Relaxed structures: amorphous SiO2/HfO2 with an oxide layer of 50% Ga and 50% Ho

Each slab has the added oxide between SiO2 below and HfO2 above. Learned potentials melted, quenched and relaxed it. DFT then relaxed only its middle, for up to 12 steps.

A slab (Ga4Hf24Ho4O108Si24), relaxed in r2SCAN:
164
Lattice="10.5 0 0 0 10.5 0 0 0 29" pbc="T T F"
O 7.371 4.934 5.423
O 4.651 5.591 5.395
O 2.756 3.813 5.631
O 6.246 7.569 5.61
O 1.428 1.684 5.67
O 9.384 2.866 5.665
O 9.777 0.232 5.935
Si 6.162 5.963 5.912
O 4.251 1.66 6.097
Si 10.389 1.69 6.239
Si 3.29 5.213 6.214
O 2.093 6.323 6.226
O 6.211 10.37 6.236
Si 2.782 2.344 6.319
O 6.855 2.518 6.275
Si 8.045 3.649 6.252
O 8.3 8.687 6.383
O 0.492 8.458 6.573
Si 6.706 8.83 6.556
Si 5.757 1.38 6.71
Si 9.676 9.382 6.819
Si 1.117 7.121 7.265
O 6.214 5.723 7.518
O 8.59 4.231 7.691
O 3.717 4.89 7.744
O 10.267 6.33 7.751
O 10.495 1.789 7.87
O 2.528 2.356 7.938
O 6.161 8.542 8.053
O 5.701 1.542 8.323
O 9.468 9.701 8.389
Si 9.78 4.975 8.517
Si 5.046 5.304 8.55
O 2.06 7.514 8.536
O 0.676 4.146 8.555
Si 1.121 2.605 8.712
O 5.361 3.996 9.441
O 8.106 7.669 9.545
Si 6.428 7.82 9.481
O 5.364 6.559 9.597
Si 5.667 2.4 9.673
Si 9.213 8.913 9.768
O 9.109 4.74 9.999
Si 1.361 7.527 10.036
O 0.248 8.698 10.223
O 1.255 2.133 10.261
O 0.462 6.241 10.261
O 7.121 2.483 10.367
O 4.575 1.75 10.658
O 6.109 8.771 10.765
Ga 7.613 4.083 10.916
O 8.561 9.74 11.002
O 2.433 7.653 11.24
Si 1.366 2.729 11.777
O 0.934 4.249 11.798
Si 7.172 9.42 11.809
Hf 9.96 5.531 11.862
O 7.916 5.383 12.052
Si 4.225 1.715 12.236
O 6.664 0.323 12.367
O 2.844 2.542 12.422
O 3.929 0.208 12.73
O 0.333 2.01 12.839
Si 1.963 7.47 12.793
O 8.197 2.418 12.891
O 0.288 7.211 12.854
O 5.449 2.392 13.098
O 7.507 8.447 13.069
Si 6.856 1.585 13.365
O 2.241 8.895 13.545
O 2.603 6.282 13.602
Si 9.606 2.732 13.678
O 9.647 4.355 13.754
Si 3.596 9.722 13.968
Ho 9.428 8.382 14.177
O 4.816 8.756 14.368
O 5.566 6.016 14.776
O 7.108 1.173 14.874
Hf 6.458 7.784 14.926
O 8.389 6.72 14.989
O 10.253 10.084 15.085
O 9.766 2.104 15.155
O 3.226 0.03 15.321
Ga 9.043 5.104 15.49
Ga 8.653 0.519 15.603
Ho 2.413 5.639 15.586
O 7.766 9.205 15.649
Ho 1.319 0.937 15.655
O 4.157 4.112 15.799
O 7.174 4.122 15.77
Si 5.665 4.794 15.776
O 0.399 4.808 15.948
O 2.543 7.325 16.975
O 5.915 7.824 16.99
O 2.03 2.394 17.263
Ho 3.893 9.128 17.329
O 8.84 0.266 17.427
O 5.641 5.198 17.43
O 8.927 5.32 17.473
O 1.688 10.166 17.466
O 5.727 10.367 17.545
O 9.112 2.829 17.648
O 5.638 2.66 17.652
O 9.322 8.178 17.678
Hf 0.349 3.889 17.843
O 2.222 4.89 17.758
Hf 7.415 9.164 17.751
Hf 3.87 3.663 17.91
Hf 7.371 3.786 17.959
Ga 0.331 9.085 18.163
Hf 2.063 1.107 19.044
Hf 2.368 6.523 18.952
Hf 5.698 6.536 19.019
Hf 9.206 6.588 19.031
Hf 5.6 1.147 19.054
Hf 9.096 1.339 19.116
O 4.04 7.66 19.079
O 0.668 7.565 19.178
O 7.375 7.632 19.182
O 3.741 2.289 19.31
O 0.44 2.353 19.287
O 7.347 2.35 19.41
O 3.766 10.323 19.359
O 0.227 5.092 19.453
O 4.026 5.072 19.472
O 7.324 5.104 19.509
O 0.239 10.341 19.534
O 7.404 10.327 19.519
O 2.115 0.982 21.165
O 5.61 0.98 21.159
O 9.119 0.983 21.157
O 2.116 6.23 21.161
O 5.613 6.231 21.161
O 9.116 6.234 21.159
O 2.114 3.708 21.355
O 5.611 3.71 21.35
O 9.112 3.712 21.352
O 2.116 8.957 21.353
O 5.612 8.959 21.357
O 9.115 8.963 21.353
Hf 0.362 4.828 21.645
Hf 3.862 4.829 21.646
Hf 7.362 4.829 21.644
Hf 0.366 10.079 21.646
Hf 7.363 10.077 21.644
Hf 3.863 10.078 21.65
Hf 2.113 2.244 22.747
Hf 5.611 2.243 22.74
Hf 9.113 2.242 22.739
Hf 2.114 7.493 22.744
Hf 5.613 7.492 22.745
Hf 9.114 7.495 22.741
O 0.363 0.954 23.116
O 3.864 0.955 23.119
O 7.364 0.953 23.11
O 0.364 6.205 23.113
O 3.863 6.204 23.116
O 7.365 6.204 23.113
O 0.361 3.395 23.17
O 3.863 3.396 23.172
O 7.36 3.393 23.166
O 0.364 8.646 23.171
O 3.862 8.645 23.177
O 7.364 8.645 23.17

A slab (Ga4Hf24Ho4O108Si24), relaxed in r2SCAN:
164
Lattice="10.5 0 0 0 10.5 0 0 0 29" pbc="T T F"
O 0.847 8.879 5.162
O 0.932 1.259 5.378
O 0.265 6.257 5.489
O 2.784 7.264 5.504
Si 1.23 7.497 5.932
Si 0.783 10.255 6.013
O 1.045 3.868 6.083
O 5.348 8.243 6.114
O 8.918 4.305 6.151
O 4.71 5.647 6.242
Si 10.377 4.962 6.396
Si 4.135 7.156 6.361
Si 1.398 2.364 6.507
O 9.794 10.191 6.609
O 8.168 1.87 6.733
O 2.973 2.084 6.808
O 4.761 0.127 6.899
O 6.418 3.913 6.929
O 2.071 10.156 7.031
Si 7.937 3.423 7.106
O 7.31 9.97 7.114
Si 5.804 9.42 7.183
Si 8.584 0.428 7.356
Si 3.33 0.616 7.438
Si 5.347 4.935 7.558
O 1.03 7.616 7.562
O 0.608 2.029 7.888
O 3.703 7.353 7.92
O 10.328 5.417 7.958
O 4.253 4.157 8.467
O 5.888 6.121 8.58
O 8.192 3.64 8.68
Si 0.256 6.779 8.727
O 5.713 8.797 8.686
O 9.165 0.664 8.878
O 3.46 0.611 9.045
Si 4.938 7.411 8.977
Si 0.022 1.481 9.289
O 9.511 7.647 9.362
O 5.751 2.909 9.87
Si 4.326 3.635 9.998
O 1.186 0.673 10.06
Si 7.29 3.393 10.06
O 0.988 6.643 10.189
Si 2.736 1.052 10.393
O 10.209 2.572 10.467
O 3.086 2.693 10.515
O 4.723 7.324 10.585
O 7.309 4.758 10.855
Si 10.206 7.512 10.862
O 7.791 2.147 11.003
O 4.139 4.821 11.197
O 0.236 8.942 11.422
O 3.244 0.352 11.698
Si 9.234 2.137 11.695
Si 4.391 6.341 11.838
O 9.343 6.748 11.932
O 9.521 0.661 12.32
O 5.223 2.529 12.632
Ho 8.035 5.315 12.668
O 3.244 7.034 12.681
Si 10.408 9.851 12.719
O 9.242 3.356 12.818
O 5.578 6.046 13.021
Ho 3.478 9.234 13.031
Ho 3.519 3.439 13.14
O 1.277 10.307 13.436
Ga 5.838 1.122 13.49
O 5.384 9.936 13.461
O 1.481 2.862 13.717
O 9.662 8.775 13.727
Ga 10.307 3.216 14.327
O 9.682 5.933 14.479
O 7.036 1.808 14.658
O 7.052 5.05 14.727
Si 5.536 5.687 14.694
Si 9.92 7.533 14.709
Hf 1.714 1.119 14.988
O 10.175 1.476 14.991
O 3.585 2.039 15.037
O 4.329 4.594 14.972
O 2.979 9.585 15.165
O 0.817 7.8 15.527
O 5.503 6.88 15.772
O 8.524 10.196 15.836
O 9.325 3.674 15.904
Ga 8.454 5.33 15.935
O 8.714 7.597 15.868
Hf 8.356 1.647 15.991
Si 1.942 8.871 16.138
O 1.611 2.668 16.477
Hf 3.57 3.286 16.642
O 1.138 10.25 16.634
Si 8.432 8.938 16.728
O 2.427 8.013 17.399
O 7.5 5.677 17.47
O 7.077 1.399 17.647
O 7.096 8.835 17.625
O 4.225 1.751 17.825
O 4.635 5.173 17.806
Hf 5.763 6.843 17.796
O 9.603 1.752 17.901
O 10.002 5.231 17.988
O 9.553 8.897 17.956
Hf 0.422 3.406 18.056
O 2.23 4.325 18.141
O 4.755 8.762 18.06
Hf 5.595 0.096 18.256
Ho 0.543 7.121 18.307
Hf 0.436 0.198 18.535
O 1.549 1.777 19.079
Hf 8.361 5.243 19.383
Hf 3.239 8.482 19.424
O 1.451 9.325 19.383
Hf 8.15 1.828 19.464
O 7.277 3.578 19.479
Hf 3.457 5.203 19.482
O 7.108 6.979 19.514
Ga 3.324 1.769 19.633
O 2.086 6.721 19.638
Hf 8.153 8.689 19.614
O 6.932 10.46 19.75
O 4.177 0.043 19.855
O 9.795 3.449 19.894
O 4.573 6.907 19.886
O 9.511 0.02 19.98
O 4.16 3.381 20.035
O 9.597 7.072 19.968
O 3.202 1.711 21.619
O 8.449 1.709 21.615
O 3.197 5.203 21.621
O 8.447 5.203 21.622
O 3.201 8.702 21.622
O 8.449 8.7 21.62
O 0.475 1.706 21.815
O 5.726 1.704 21.811
O 0.472 5.205 21.824
O 5.724 5.204 21.818
O 0.475 8.702 21.818
O 5.725 8.703 21.815
Hf 4.609 3.454 22.103
Hf 9.86 3.454 22.108
Hf 4.61 6.952 22.105
Hf 9.86 6.954 22.111
Hf 4.613 10.455 22.104
Hf 9.863 10.454 22.102
Hf 1.947 1.705 23.203
Hf 7.197 1.705 23.199
Hf 1.946 5.203 23.207
Hf 7.195 5.203 23.206
Hf 1.946 8.702 23.206
Hf 7.195 8.702 23.203
O 0.797 3.452 23.635
O 3.238 3.454 23.577
O 6.047 3.453 23.628
O 8.489 3.453 23.579
O 0.797 6.956 23.638
O 3.237 6.953 23.576
O 6.047 6.955 23.631
O 8.487 6.954 23.581
O 0.8 10.455 23.629
O 3.24 10.456 23.574
O 6.05 10.456 23.629
O 8.489 10.457 23.569
